Relaxed surfaces of ZrAs2 (Pnma)

Miller indices refer to the conventional cell with roughly a = 6.8 Å, b = 3.7 Å, c = 9.0 Å. A slab's termination, or an adsorbate's site, needn't be the most stable one. Unless it was free, the lattice is the bulk crystal's, which may come from another functional.

A (210) slab with H added as an adsorbate (32 As, 1 H and 16 Zr atoms), relaxed in RPBE with the first 24 atoms held:
49
Lattice="9.1816 0 0 0 10.177 0 0 0 23.6453" pbc="T T F"
As 4.224 2.446 6.577
As 7.679 2.576 6.58
As 0.366 7.534 6.577
As 6.094 7.665 6.58
Zr 5.98 0.321 6.693
As 4.995 4.867 6.677
Zr 7.793 5.409 6.693
As 8.778 9.955 6.677
As 1.412 4.797 6.928
As 3.179 9.885 6.928
Zr 1.502 1.962 7.37
Zr 3.089 7.05 7.37
Zr 6.016 3.112 8.848
Zr 7.756 8.201 8.848
As 0.385 0.126 9.181
As 4.206 5.215 9.181
As 6.01 0.284 9.303
As 8.739 2.611 9.309
As 7.762 5.373 9.303
As 5.034 7.7 9.309
As 3.198 2.466 9.473
As 1.392 7.554 9.473
Zr 1.417 4.707 9.73
Zr 3.174 9.795 9.73
Zr 7.773 0.809 11.412
Zr 6.013 5.887 11.424
As 7.834 8.126 11.627
As 5.978 3.042 11.662
As 0.437 2.904 11.844
As 3.185 5.226 11.846
As 4.173 7.999 11.805
As 1.425 0.123 11.861
As 4.98 0.296 11.958
As 8.805 5.396 11.959
Zr 3.158 2.401 12.293
Zr 1.457 7.485 12.328
Zr 6.197 8.669 13.74
Zr 7.648 3.574 13.771
As 7.817 0.741 14.217
As 5.948 5.831 14.231
As 4.199 0.684 14.446
Zr 1.405 0.096 14.475
Zr 3.162 5.114 14.467
As 0.382 5.723 14.476
As 1.462 2.912 14.559
As 4.954 3.041 14.593
As 8.837 8.144 14.601
As 2.823 7.884 14.902
H 4.39 8.288 14.932

A (210) slab with H added as an adsorbate (32 As, 1 H and 16 Zr atoms), relaxed in RPBE with the first 24 atoms held:
49
Lattice="9.1816 0 0 0 10.177 0 0 0 23.6453" pbc="T T F"
As 4.224 2.446 6.577
As 7.679 2.576 6.58
As 0.366 7.534 6.577
As 6.094 7.665 6.58
Zr 5.98 0.321 6.693
As 4.995 4.867 6.677
Zr 7.793 5.409 6.693
As 8.778 9.955 6.677
As 1.412 4.797 6.928
As 3.179 9.885 6.928
Zr 1.502 1.962 7.37
Zr 3.089 7.05 7.37
Zr 6.016 3.112 8.848
Zr 7.756 8.201 8.848
As 0.385 0.126 9.181
As 4.206 5.215 9.181
As 6.01 0.284 9.303
As 8.739 2.611 9.309
As 7.762 5.373 9.303
As 5.034 7.7 9.309
As 3.198 2.466 9.473
As 1.392 7.554 9.473
Zr 1.417 4.707 9.73
Zr 3.174 9.795 9.73
Zr 7.762 0.812 11.423
Zr 6.007 5.891 11.412
As 5.986 3.059 11.667
As 7.779 8.146 11.671
As 1.407 0.142 11.839
As 0.437 2.918 11.835
As 3.168 5.233 11.85
As 4.149 7.99 11.83
As 4.966 0.3 11.966
As 8.796 5.4 11.96
Zr 3.137 2.399 12.308
Zr 1.421 7.5 12.289
Zr 7.701 3.586 13.779
Zr 6.089 8.65 13.774
As 7.783 0.749 14.219
As 5.976 5.822 14.219
As 4.96 3.039 14.419
Zr 1.37 0.088 14.456
As 4.154 0.572 14.496
As 1.425 2.928 14.528
Zr 3.181 5.195 14.474
As 0.389 5.766 14.469
As 3.094 8.026 14.557
As 8.802 8.157 14.563
H 4.102 3.686 15.724

A (210) slab with OH added as an adsorbate (32 As, 1 H, 1 O and 16 Zr atoms), relaxed in RPBE with the first 24 atoms held:
50
Lattice="9.1816 0 0 0 10.177 0 0 0 23.6453" pbc="T T F"
As 4.224 2.446 6.577
As 7.679 2.576 6.58
As 0.366 7.534 6.577
As 6.094 7.665 6.58
Zr 5.98 0.321 6.693
As 4.995 4.867 6.677
Zr 7.793 5.409 6.693
As 8.778 9.955 6.677
As 1.412 4.797 6.928
As 3.179 9.885 6.928
Zr 1.502 1.962 7.37
Zr 3.089 7.05 7.37
Zr 6.016 3.112 8.848
Zr 7.756 8.201 8.848
As 0.385 0.126 9.181
As 4.206 5.215 9.181
As 6.01 0.284 9.303
As 8.739 2.611 9.309
As 7.762 5.373 9.303
As 5.034 7.7 9.309
As 3.198 2.466 9.473
As 1.392 7.554 9.473
Zr 1.417 4.707 9.73
Zr 3.174 9.795 9.73
Zr 7.777 0.819 11.43
Zr 6.037 5.926 11.411
As 7.827 8.158 11.669
As 1.416 0.149 11.83
As 0.459 2.918 11.845
As 6.021 3.098 11.76
As 4.171 7.986 11.844
As 4.981 0.282 11.942
As 3.213 5.237 11.855
As 8.835 5.409 11.959
Zr 3.152 2.41 12.249
Zr 1.468 7.489 12.293
Zr 7.768 3.609 13.801
Zr 6.143 8.653 13.767
As 7.84 0.737 14.223
As 6.042 5.863 14.199
As 5.033 3.025 14.296
Zr 1.438 0.102 14.448
As 0.415 5.777 14.444
As 4.234 0.627 14.451
As 1.474 2.914 14.482
As 3.173 8.07 14.498
As 8.854 8.175 14.601
Zr 3.233 5.202 14.757
O 3.27 5.127 16.688
H 3.117 4.904 17.612

A (210) slab (32 As and 16 Zr atoms), relaxed in RPBE with the first 24 atoms held:
48
Lattice="9.1816 0 0 0 10.177 0 0 0 23.6453" pbc="T T F"
As 4.224 2.446 6.577
As 7.679 2.576 6.58
As 0.366 7.534 6.577
As 6.094 7.665 6.58
Zr 5.98 0.321 6.693
As 4.995 4.867 6.677
Zr 7.793 5.409 6.693
As 8.778 9.955 6.677
As 1.412 4.797 6.928
As 3.179 9.885 6.928
Zr 1.502 1.962 7.37
Zr 3.089 7.05 7.37
Zr 6.016 3.112 8.848
Zr 7.756 8.201 8.848
As 0.385 0.126 9.181
As 4.206 5.215 9.181
As 6.01 0.284 9.303
As 8.739 2.611 9.309
As 7.762 5.373 9.303
As 5.034 7.7 9.309
As 3.198 2.466 9.473
As 1.392 7.554 9.473
Zr 1.417 4.707 9.73
Zr 3.174 9.795 9.73
Zr 7.768 0.811 11.418
Zr 6.012 5.904 11.424
As 5.996 3.058 11.689
As 7.798 8.143 11.668
As 1.42 0.145 11.838
As 0.447 2.909 11.836
As 3.173 5.231 11.833
As 4.15 7.996 11.842
As 4.982 0.295 11.961
As 8.8 5.399 11.967
Zr 3.168 2.402 12.282
Zr 1.43 7.499 12.297
Zr 7.703 3.564 13.778
Zr 6.113 8.648 13.772
As 7.789 0.73 14.22
As 6.008 5.821 14.223
Zr 1.402 0.108 14.448
Zr 3.213 5.198 14.437
As 4.201 0.647 14.465
As 4.971 3.056 14.512
As 0.412 5.751 14.469
As 1.517 2.944 14.553
As 3.106 8.026 14.555
As 8.827 8.168 14.58
